Relaxed surfaces of SrTiN2 (P4/nmm)

Miller indices refer to the conventional cell with roughly a = 3.9 Å, c = 7.7 Å. A slab's termination, or an adsorbate's site, needn't be the most stable one. Unless it was free, the lattice is the bulk crystal's, which may come from another functional.

A (111) slab (16 N, 8 Sr and 8 Ti atoms), relaxed in r2SCAN:
32
Lattice="5.4859 0 0 2.7429 8.1796 0 0 0 25.2882" pbc="T T F"
Ti 5.486 2.772 7.906
N 5.486 4.554 8.331
Sr 2.743 4.609 8.511
N 1.348 1.932 8.825
N 4.138 1.932 8.825
Sr 5.486 7.022 9.146
N 2.743 7.107 9.308
Ti 5.486 0.676 9.841
Ti 2.743 1.978 10.284
N 2.743 3.694 10.924
Sr 5.486 3.765 10.982
N 1.369 0.858 11.344
N 4.117 0.858 11.344
Sr 2.743 6.152 11.773
N 5.486 6.258 11.767
Ti 5.486 7.972 12.398
Ti 5.486 1.029 12.89
N 5.486 2.742 13.521
Sr 2.743 2.848 13.515
N 4.117 8.143 13.945
N 6.855 8.143 13.945
Sr 5.486 5.236 14.306
N 2.743 5.307 14.364
Ti 2.743 7.023 15.005
Ti 2.743 0.145 15.447
N 2.743 1.894 15.981
Sr 5.486 1.978 16.142
N 4.138 7.068 16.464
N 6.834 7.068 16.464
Sr 2.743 4.391 16.777
N 5.486 4.447 16.958
Ti 5.486 6.228 17.382

A (100) slab (12 N, 6 Sr and 6 Ti atoms), relaxed in r2SCAN:
24
Lattice="3.8791 0 0 0 7.7059 0 0 0 25.0977" pbc="T T F"
N 2.909 3.91 7.656
Sr 0.97 1.211 7.829
Ti 0.97 4.668 7.787
N 0.97 6.435 8.008
N 2.909 1.396 9.529
Ti 2.909 3.245 9.562
N 0.97 3.925 9.618
Sr 2.909 6.483 9.679
Sr 0.97 1.261 11.578
N 2.909 3.863 11.564
Ti 0.97 4.533 11.603
N 0.97 6.352 11.673
N 2.909 1.354 13.424
Ti 2.909 3.173 13.495
N 0.97 3.843 13.534
Sr 2.909 6.445 13.52
Sr 0.97 1.223 15.419
N 2.909 3.781 15.479
Ti 0.97 4.461 15.536
N 0.97 6.31 15.569
N 2.909 1.271 17.09
Ti 2.909 3.038 17.311
Sr 2.909 6.495 17.269
N 0.97 3.796 17.442

A (101) slab (12 N, 6 Sr and 6 Ti atoms), relaxed in r2SCAN:
24
Lattice="3.8791 0 0 0 8.6272 0 0 0 25.1833" pbc="T T F"
Sr 0.97 5.237 7.983
N 0.97 2.262 8.193
Ti 2.909 2.574 8.607
N 0.97 7.48 9.083
N 2.909 4.346 9.278
Ti 0.97 0.562 9.594
N 2.909 1.25 9.968
Sr 2.909 6.695 10.584
Sr 0.97 3.534 11.169
N 0.97 0.377 11.69
Ti 2.909 0.974 12.018
N 0.97 5.905 12.405
N 2.909 2.629 12.778
Ti 0.97 7.559 13.166
N 2.909 8.157 13.493
Sr 2.909 5 14.014
Sr 0.97 1.839 14.6
N 0.97 7.283 15.215
Ti 2.909 7.971 15.589
N 0.97 4.188 15.905
N 2.909 1.053 16.1
Ti 0.97 5.959 16.577
N 2.909 6.271 16.99
Sr 2.909 3.297 17.201

A (212) slab (28 N, 14 Sr and 14 Ti atoms), relaxed in r2SCAN:
56
Lattice="8.6272 0 0 -1.7442 8.4968 0 0 0 26.715" pbc="T T F"
Ti 0.904 7.497 7.839
Sr 3.591 5.705 7.945
N 0.588 5.693 8.124
N 2.594 7.959 8.403
N 5.773 6.226 8.956
N -0.281 8.184 9.054
Sr 3.486 1.905 9.423
Ti 0.894 4.166 9.377
Sr 6.679 0.101 9.501
Ti -1.153 6.386 9.511
N 0.449 2.312 9.804
N 2.658 4.42 9.931
N 5.857 2.435 10.459
N -0.416 4.798 10.615
Ti 0.977 0.658 10.82
Sr 1.808 6.997 10.926
Ti 7.522 2.837 11.074
Sr 4.956 4.925 11.079
N -1.386 7.225 11.356
N 2.611 0.971 11.605
N 4.169 7.502 11.941
N 8.139 1.217 12.155
Sr 1.819 3.456 12.461
Ti -0.762 5.602 12.464
Sr 4.963 1.44 12.706
Ti 5.805 7.828 12.673
N 7.259 3.703 12.932
N 0.879 5.935 13.19
N 4.167 3.955 13.525
N 6.413 6.188 13.783
Ti 7.867 2.062 14.042
Sr 0.083 8.451 14.009
Ti 5.807 4.288 14.251
Sr 3.226 6.434 14.254
N 7.278 0.177 14.56
N 0.876 2.389 14.774
N 4.179 0.423 15.11
N 6.431 2.665 15.359
Sr 0.089 4.966 15.636
Ti 6.151 7.053 15.641
Sr 3.237 2.894 15.788
Ti 5.812 0.736 15.895
N 5.462 5.093 16.1
N -0.812 7.456 16.256
N 2.387 5.471 16.784
N 4.596 7.579 16.911
Sr 0.11 1.293 17.214
Ti 6.198 3.505 17.204
Ti 4.151 5.724 17.338
Sr 1.559 7.986 17.292
N 5.327 1.707 17.661
N -0.728 3.664 17.759
N 2.452 1.931 18.312
N 4.457 4.198 18.591
Sr 1.455 4.186 18.77
Ti 4.141 2.393 18.876

A (221) slab (32 N, 16 Sr and 16 Ti atoms), relaxed in r2SCAN:
64
Lattice="5.4859 0 0 2.7429 15.6541 0 0 0 26.202" pbc="T T F"
N 1.22 3.074 7.924
Ti 2.67 11.697 8.028
N 2.626 13.511 8.157
Sr 5.397 13.572 8.327
Sr 5.392 0.409 8.552
N 2.57 0.421 8.814
Ti 2.506 2.236 9.002
N 6.827 10.981 9.079
N 4.04 11.1 9.1
Ti 5.608 3.765 9.27
Sr 2.768 5.697 9.502
N 5.572 5.583 9.607
Sr 5.511 8.108 9.876
N 2.762 8.181 10.03
N 4.077 2.828 10.192
Ti 2.732 9.985 10.287
N 1.343 2.835 10.512
Ti 5.46 11.319 10.529
N 5.467 13.107 10.902
Sr 2.708 13.187 10.902
N 5.439 0.132 11.318
Sr 5.441 15.615 11.35
Ti 5.448 1.909 11.641
N 4.106 10.381 11.746
N 6.857 10.397 11.746
Ti 2.76 3.26 11.854
N 2.77 5.047 12.129
Sr 5.517 5.218 12.198
Sr 2.762 7.645 12.601
N 5.501 7.738 12.64
Ti 5.491 9.531 12.965
N 1.373 2.328 13.138
N 4.113 2.375 13.064
Ti 2.737 10.826 13.237
N 2.728 12.619 13.562
Sr 5.467 12.712 13.601
Sr 2.712 15.139 14.004
N 5.459 15.31 14.073
Ti 2.725 1.443 14.348
N 4.123 9.976 14.456
N 6.858 9.96 14.456
Ti 5.523 2.794 14.561
N 5.533 4.571 14.884
Sr 2.788 4.742 14.852
N 2.762 7.25 15.3
Sr 5.52 7.17 15.3
N 4.143 1.868 15.69
Ti 2.769 9.038 15.673
Ti 5.497 10.372 15.915
N 1.409 1.875 16.01
N 5.467 12.176 16.172
Sr 2.718 12.249 16.326
N 2.656 14.774 16.595
Sr 5.461 14.66 16.7
Ti 5.364 0.938 16.932
N 4.189 9.257 17.102
N 6.887 9.376 17.123
Ti 2.98 2.467 17.2
N 2.915 4.282 17.388
Sr 5.579 4.294 17.65
Sr 2.832 6.785 17.875
N 5.603 6.846 18.045
Ti 5.559 8.66 18.174
N 4.266 1.629 18.278

A (313) slab (40 N, 20 Sr and 20 Ti atoms), relaxed in r2SCAN:
80
Lattice="8.6272 0 0 -1.7442 12.1422 0 0 0 27.5439" pbc="T T F"
Sr 5.332 0.234 7.96
N 2.344 0.171 8.128
Ti 2.642 2.001 8.076
N 4.326 2.399 8.7
N 7.509 0.62 9.018
Sr 3.532 8.602 9.086
Ti 0.891 10.625 9.161
N 0.541 8.692 9.278
N 1.45 2.523 9.365
Ti 0.582 0.68 9.586
N 2.654 10.844 9.779
Sr 6.675 2.903 9.863
Sr 3.463 4.686 10.019
N 5.764 8.95 10.143
Ti 0.852 6.97 10.251
N 0.432 5.042 10.456
N -0.438 11.069 10.451
Ti -1.161 9.11 10.651
N 2.622 7.113 10.857
Sr 4.953 11.248 11.026
Sr 3.545 1.116 11.076
N 5.846 5.068 11.13
Ti 0.965 3.265 11.241
N 0.357 1.265 11.522
N -0.454 7.394 11.575
Ti 7.515 5.394 11.783
N 2.6 3.473 12.06
Sr 4.954 7.435 12.058
N 5.908 1.491 12.16
Sr 1.804 9.551 12.165
Ti -0.769 11.659 12.416
N -0.489 3.639 12.645
N -1.359 9.717 12.637
Ti 7.55 1.71 12.921
Sr 4.957 3.787 13.224
Sr 1.813 5.825 13.213
N 0.875 11.897 13.17
N 4.154 9.889 13.284
Ti -0.757 7.963 13.516
N 7.265 6.006 13.75
N 6.408 12.069 13.794
Ti 5.802 10.111 14.028
Sr 4.976 0.108 14.331
Sr 1.832 2.145 14.32
N 0.891 8.185 14.26
N 4.17 6.177 14.373
Ti 7.867 4.223 14.623
N 7.278 2.293 14.899
N 6.404 8.357 14.907
Ti 5.814 6.416 15.128
N 0.881 4.441 15.384
Sr 3.241 8.524 15.379
N 4.189 2.459 15.484
Sr 0.091 10.639 15.486
Ti 7.901 0.538 15.761
N 6.432 4.667 16.022
N 5.499 10.68 15.969
Ti 5.824 2.667 16.303
N 0.943 0.864 16.414
Sr 3.244 4.817 16.468
Sr 0.092 6.827 16.518
N 2.423 10.961 16.687
Ti 6.206 8.964 16.893
N 6.357 0.891 17.088
N 5.483 7.005 17.093
Ti 4.193 11.105 17.293
N -0.718 9.125 17.401
Sr 3.326 1.246 17.525
Sr 0.114 3.029 17.681
N 2.392 7.23 17.765
Ti 6.208 5.253 17.958
N 5.339 3.409 18.179
N 4.505 9.382 18.266
Ti 4.154 7.449 18.383
N -0.72 5.312 18.526
Sr 1.513 9.472 18.457
N 2.463 3.533 18.843
N 4.445 5.762 19.416
Ti 4.148 3.931 19.468
Sr 1.458 5.699 19.584

A (201) slab (24 N, 12 Sr and 12 Ti atoms), relaxed in r2SCAN:
48
Lattice="3.8791 0 0 0 15.8926 0 0 0 27.2939" pbc="T T F"
Sr 0.97 5.967 8.033
N 0.97 8.361 8.672
N 0.97 3.13 8.856
Ti 0.97 10.132 8.853
N 2.909 10.898 8.895
Ti 2.909 3.519 9.194
N 2.909 5.384 9.483
Sr 0.97 13.515 9.682
Sr 2.909 7.924 10.285
N 0.97 0.007 10.421
Ti 0.97 1.783 10.578
N 2.909 2.525 10.808
N 0.97 10.44 10.801
Ti 2.909 11.113 10.896
N 2.909 12.924 11.293
Sr 0.97 5 11.507
Sr 2.909 15.457 12.045
N 0.97 7.566 12.218
Ti 0.97 9.353 12.577
N 0.97 2.054 12.67
N 2.909 10.012 12.686
Ti 2.909 2.706 12.875
N 2.909 4.483 13.266
Sr 0.97 12.565 13.311
Sr 2.909 7.013 13.983
N 0.97 15.095 14.028
Ti 0.97 0.98 14.419
N 2.909 1.632 14.624
N 0.97 9.567 14.608
Ti 2.909 10.225 14.717
N 2.909 12.012 15.076
Sr 0.97 4.121 15.249
Sr 2.909 14.579 15.787
N 0.97 6.654 16.001
Ti 0.97 8.465 16.398
N 0.97 1.16 16.486
N 2.909 9.138 16.493
Ti 2.909 1.902 16.716
N 2.909 3.679 16.873
Sr 0.97 11.654 17.009
Sr 2.909 6.063 17.612
N 0.97 14.194 17.811
Ti 0.97 0.167 18.1
N 2.909 0.556 18.438
N 0.97 8.68 18.399
Ti 2.909 9.446 18.441
N 2.909 11.217 18.622
Sr 2.909 13.611 19.261
